Relaxed crystal structures

YRu2CP (Cmcm), relaxed in r2SCAN:
{"group": "Cmcm", "cell": {"a": 3.776, "b": 10.971, "c": 7.029}, "sites": [["Y", "4c", 0, 0.456, 0.25], ["Ru", "8f", 0, 0.1654, 0.0533], ["C", "4a", 0, 0, 0], ["P", "4c", 0, 0.7314, 0.25]]}

Y4Ni13C4 (Cmmm), relaxed in r2SCAN:
{"group": "Cmmm", "cell": {"a": 11.656, "b": 11.897, "c": 3.842}, "sites": [["Y", "4g", 0.1521, 0, 0], ["Y", "4i", 0, 0.3112, 0], ["Ni", "2c", 0.5, 0, 0.5], ["Ni", "4e", 0.25, 0.25, 0], ["Ni", "4g", 0.3776, 0, 0], ["Ni", "8q", 0.1079, 0.1769, 0.5], ["Ni", "8q", 0.1818, 0.3919, 0.5], ["C", "4f", 0.25, 0.25, 0.5], ["C", "4j", 0, 0.0572, 0.5]]}

YNiC2 (Amm2), relaxed in PBEsol:
{"group": "Amm2", "cell": {"a": 3.56, "b": 4.48, "c": 5.927}, "sites": [["Y", "2a", 0, 0, 0], ["Ni", "2b", 0.5, 0, 0.3896], ["C", "4e", 0.5, 0.1532, 0.7005]]}

YCo2SiC (Cmcm), relaxed in r2SCAN:
{"group": "Cmcm", "cell": {"a": 3.71, "b": 10.395, "c": 6.664}, "sites": [["Y", "4c", 0, 0.4479, 0.25], ["Co", "8f", 0, 0.1636, 0.0566], ["Si", "4c", 0, 0.7275, 0.25], ["C", "4a", 0, 0, 0]]}
